Relaxed structures: Cu(001) on TiO2(110) (brookite structure)

The metal film is strained to fit the substrate, and the learned potential PET-MAD placed it. DFT then relaxed the substrate's upper half and the film's two nearest planes, with the rest of the film rigid.

The strained film alone (40 Cu atoms), relaxed in r2SCAN+rVV10:
40
Lattice="0 5.4434 0 -10.5028 0 0 0 0 26.3105" pbc="T T F"
Cu -1.144 0.052 15.198
Cu -6.119 0.183 15.196
Cu -9.543 1.143 15.204
Cu -4.019 1.277 15.193
Cu -7.447 2.235 15.204
Cu -1.916 2.365 15.192
Cu -5.347 3.321 15.199
Cu -10.314 3.452 15.197
Cu -3.249 4.41 15.195
Cu -8.218 4.545 15.197
Cu -7.856 0.664 17.078
Cu -2.583 0.672 17.085
Cu -5.75 1.749 17.07
Cu -0.484 1.761 17.086
Cu -3.649 2.841 17.069
Cu -8.883 2.85 17.093
Cu -6.781 3.938 17.085
Cu -1.553 3.927 17.074
Cu -9.956 5.017 17.08
Cu -4.68 5.026 17.086
Cu -6.267 0.123 18.994
Cu -1.016 0.123 18.994
Cu -9.418 1.211 18.994
Cu -4.167 1.211 18.994
Cu -7.318 2.3 18.994
Cu -2.066 2.3 18.994
Cu -10.468 3.389 18.994
Cu -5.217 3.389 18.994
Cu -8.368 4.477 18.994
Cu -3.116 4.477 18.994
Cu -7.843 0.667 20.774
Cu -2.591 0.667 20.774
Cu -5.742 1.756 20.774
Cu -0.491 1.756 20.774
Cu -8.893 2.844 20.774
Cu -3.642 2.844 20.774
Cu -6.792 3.933 20.774
Cu -1.541 3.933 20.774
Cu -9.943 5.022 20.774
Cu -4.692 5.022 20.774

The substrate's slab alone (32 O and 16 Ti atoms), relaxed in r2SCAN+rVV10:
48
Lattice="0 5.4434 0 -10.5028 0 0 0 0 26.3105" pbc="T T F"
O -6.05 1.974 5.5
O -0.985 3.722 5.784
O -8.752 4.314 5.97
O -8.629 1.864 6.11
O -3.241 5.202 6.058
Ti -4.798 0.796 6.253
Ti -7.122 3.183 6.277
O -0.433 0.993 6.458
O -3.63 2.246 6.528
O -6.075 4.71 6.454
Ti -10.172 2.935 6.616
Ti -1.69 5.083 6.922
Ti -9.16 0.308 7.065
O -10.273 4.433 7.96
O -5.045 0.899 8.089
O -7.306 3.223 8.161
Ti -3.477 2.324 8.275
O -7.833 0.509 8.415
O -1.94 3.429 8.383
O -9.879 2.006 8.496
O -2.271 0.665 8.569
Ti -6.151 4.905 8.569
O -4.761 3.627 8.73
Ti -8.133 2.206 9.537
Ti -0.387 3.237 9.452
O -3.758 1.819 10.261
Ti -2.367 0.541 10.422
O -6.245 4.783 10.422
O -9.143 3.439 10.493
O -6.58 2.021 10.607
O -0.686 4.938 10.575
Ti -5.041 3.123 10.715
O -1.213 2.224 10.83
O -3.473 4.547 10.902
O -8.748 1.013 11.029
Ti -9.863 5.139 11.924
Ti -6.827 0.365 12.068
Ti -8.847 2.514 12.373
O -2.442 0.736 12.536
O -4.887 3.2 12.464
O -8.085 4.453 12.53
Ti -1.395 2.263 12.715
Ti -3.719 4.649 12.739
O -5.277 0.244 12.934
O -10.391 3.583 12.879
O -10.268 1.133 13.019
O -7.532 1.724 13.205
O -2.467 3.471 13.494

The strained film alone (40 Cu atoms), relaxed in r2SCAN+rVV10:
40
Lattice="0 5.4434 0 -10.5028 0 0 0 0 26.3105" pbc="T T F"
Cu -6.626 0.529 15.469
Cu -1.375 0.529 15.469
Cu -9.777 1.617 15.469
Cu -4.526 1.617 15.469
Cu -7.676 2.706 15.469
Cu -2.425 2.706 15.469
Cu -5.576 3.795 15.469
Cu -0.325 3.795 15.469
Cu -8.727 4.883 15.469
Cu -3.475 4.883 15.469
Cu -8.201 1.073 17.322
Cu -2.949 1.073 17.322
Cu -6.1 2.162 17.322
Cu -0.849 2.162 17.322
Cu -9.251 3.25 17.322
Cu -4 3.25 17.322
Cu -7.151 4.339 17.322
Cu -1.899 4.339 17.322
Cu -10.302 5.428 17.322
Cu -5.05 5.428 17.322
Cu -6.626 0.529 19.223
Cu -1.374 0.529 19.223
Cu -9.776 1.618 19.223
Cu -4.525 1.618 19.223
Cu -7.676 2.706 19.223
Cu -2.424 2.706 19.223
Cu -5.575 3.795 19.223
Cu -0.324 3.795 19.223
Cu -8.726 4.884 19.223
Cu -3.475 4.884 19.223
Cu -8.201 1.074 21.004
Cu -2.95 1.074 21.004
Cu -6.1 2.162 21.004
Cu -0.849 2.162 21.004
Cu -9.251 3.251 21.004
Cu -4 3.251 21.004
Cu -7.151 4.34 21.004
Cu -1.899 4.34 21.004
Cu -10.302 5.428 21.004
Cu -5.05 5.428 21.004
